Relaxed structures from a DFT study of the gas-phase reaction HfCp2Cl2 + Si(OH)(NH2)3 → Hf(OSi(NH2)3)CpCl2 + CpH; second reactant: a molecular model of a silanol on nitride, surface modeled: silicon nitride

They can include metastable forms and fragments. Learned potentials proposed many of the starting structures.

A free molecule (5 C, 2 Cl, 11 H, 1 Hf, 3 N, 1 O and 1 Si atoms, singlet), relaxed in ωB97X-D3(BJ):
24
pbc="F F F"
Hf -1.601 -0.09 0.391
C -1.374 -2.514 -0.129
H -1.505 -3.223 0.689
C -0.159 -1.892 -0.51
H 0.809 -2.018 -0.026
C -0.438 -1.008 -1.585
H 0.276 -0.337 -2.065
C -1.824 -1.103 -1.883
H -2.353 -0.534 -2.645
C -2.403 -2.029 -0.982
H -3.458 -2.3 -0.926
Cl -3.02 -0.694 2.188
Cl -2.579 1.843 -0.587
N 1.151 2.087 -0.654
H 1.905 2.581 -1.108
H 0.282 2.594 -0.753
Si 1.453 1.255 0.824
N 1.94 2.059 2.251
H 1.248 2.421 2.888
H 2.808 2.568 2.303
N 2.719 0.18 0.441
H 3.276 -0.27 1.149
H 2.861 -0.194 -0.481
O -0.013 0.616 1.21

The products' complex (10 C, 2 Cl, 17 H, 1 Hf, 3 N, 1 O and 1 Si atoms, singlet), relaxed in ωB97X-D3(BJ):
35
pbc="F F F"
Hf -0.939 -1.215 -0.618
C -1.804 -2.843 -2.307
H -2.881 -2.84 -2.475
C -0.854 -2.043 -2.985
H -1.076 -1.328 -3.776
C 0.421 -2.298 -2.417
H 1.362 -1.831 -2.704
C 0.257 -3.26 -1.388
H 1.039 -3.646 -0.734
C -1.118 -3.594 -1.317
H -1.574 -4.281 -0.606
C 0.036 3.003 2.926
H 0.705 3.391 3.697
C -0.643 1.662 2.99
H -1.294 1.572 3.879
C -1.442 1.619 1.72
H -2.107 0.797 1.45
C -1.249 2.764 1.028
H -1.724 3.022 0.078
C -0.327 3.632 1.786
H -0.003 4.626 1.467
Cl -2.391 -1.954 1.148
Cl -2.586 0.376 -1.438
N 2.175 1.42 0.857
H 2.947 1.315 1.497
H 1.537 2.137 1.176
Si 1.627 0.061 0.002
N 0.492 0.586 -1.274
H -0.029 1.437 -1.085
H 0.846 0.638 -2.22
N 2.982 -0.735 -0.656
H 3.079 -1.735 -0.591
H 3.857 -0.266 -0.82
O 0.608 -1.008 0.664
H 0.072 0.82 3.046

The reactants' complex (10 C, 2 Cl, 17 H, 1 Hf, 3 N, 1 O and 1 Si atoms, singlet), relaxed in ωB97X-D3(BJ):
35
pbc="F F F"
Hf -0.166 0.126 -0.744
C -1.504 1.543 -2.29
H -2.566 1.315 -2.365
C -0.915 2.451 -1.369
H -1.456 3.016 -0.612
C 0.479 2.431 -1.565
H 1.224 2.989 -0.999
C 0.761 1.529 -2.629
H 1.75 1.28 -3.006
C -0.463 1.003 -3.088
H -0.581 0.298 -3.908
C -0.506 -2.246 0.06
H -0.559 -2.437 1.131
C 0.665 -2.264 -0.728
H 1.671 -2.456 -0.367
C 0.316 -1.924 -2.056
H 1.009 -1.832 -2.892
C -1.101 -1.772 -2.102
H -1.701 -1.547 -2.982
C -1.603 -1.972 -0.804
H -2.645 -1.894 -0.507
Cl -2.338 0.555 0.569
Cl 2.432 0.152 -0.523
N 1.479 0.624 4.116
H 2.469 0.577 4.287
H 0.971 1.156 4.802
Si 0.755 -0.135 2.78
N 0.416 0.963 1.398
H -0.348 1.585 1.65
H 1.249 1.519 1.221
N -0.779 -0.682 3.228
H -0.957 -1.157 4.097
H -1.575 -0.621 2.611
O 1.851 -1.207 2.219
H 2.263 -0.966 1.37
